Relaxed structures from a DFT study of these cases:
- bulk tetragonal (P4mm) KNbO3; stress-free
- bulk CsCl-type NiAl; stress-free
- a shorted capacitor of tetragonal (P4mm) KNbO3 (001) between Ni-ended NiAl(001) electrodes; 17 cation planes thick, ending in KO, CsCl-type NiAl strained to fit the film, abrupt single-domain model

They can include metastable forms, forms that only their symmetry keeps from distorting, and reference structures, such as a clean host or a free molecule. Many lattices were held, and may come from another functional. Learned potentials proposed many of the starting structures, and made any amorphous part.

A periodic stack of film and electrode (6 Al, 9 K, 8 Nb, 8 Ni and 25 O atoms), relaxed in r2SCAN+rVV10 with its third lattice vector free:
56
Lattice="3.9696 0 0 0 3.9696 0 0 0 44.9616" pbc="T T T"
K 0 0 0.237
O 1.985 0 1.954
O 0 1.985 1.954
Nb 1.985 1.985 2.008
O 1.985 1.985 3.919
K 0 0 4.006
O 1.985 0 5.941
O 0 1.985 5.941
Nb 1.985 1.985 6.042
O 1.985 1.985 7.945
K 0 0 8.005
O 1.985 0 9.966
O 0 1.985 9.966
Nb 1.985 1.985 10.07
K 0 0 12.031
O 1.985 1.985 11.973
O 1.985 0 13.993
O 0 1.985 13.993
Nb 1.985 1.985 14.097
O 1.985 1.985 15.999
K 0 0 16.056
O 1.985 0 18.017
O 0 1.985 18.017
Nb 1.985 1.985 18.121
O 1.985 1.985 20.022
K 0 0 20.08
O 1.985 0 22.037
O 0 1.985 22.037
Nb 1.985 1.985 22.142
O 1.985 1.985 24.042
K 0 0 24.099
O 1.985 0 26.057
O 0 1.985 26.057
Nb 1.985 1.985 26.162
K 0 0 28.099
O 1.985 1.985 28.062
O 1.985 0 30.07
O 0 1.985 30.07
Nb 1.985 1.985 30.195
K 0 0 31.898
O 1.985 1.985 32.096
Ni 1.985 1.985 34.07
Ni 0 0 34.412
Al 1.985 0 35.613
Al 0 1.985 35.613
Ni 0 0 37.122
Ni 1.985 1.985 37.087
Al 1.985 0 38.568
Al 0 1.985 38.568
Ni 0 0 40.032
Ni 1.985 1.985 40.061
Al 1.985 0 41.508
Al 0 1.985 41.508
Ni 0 0 42.696
Ni 1.985 1.985 43.039
O 1.985 1.985 44.86
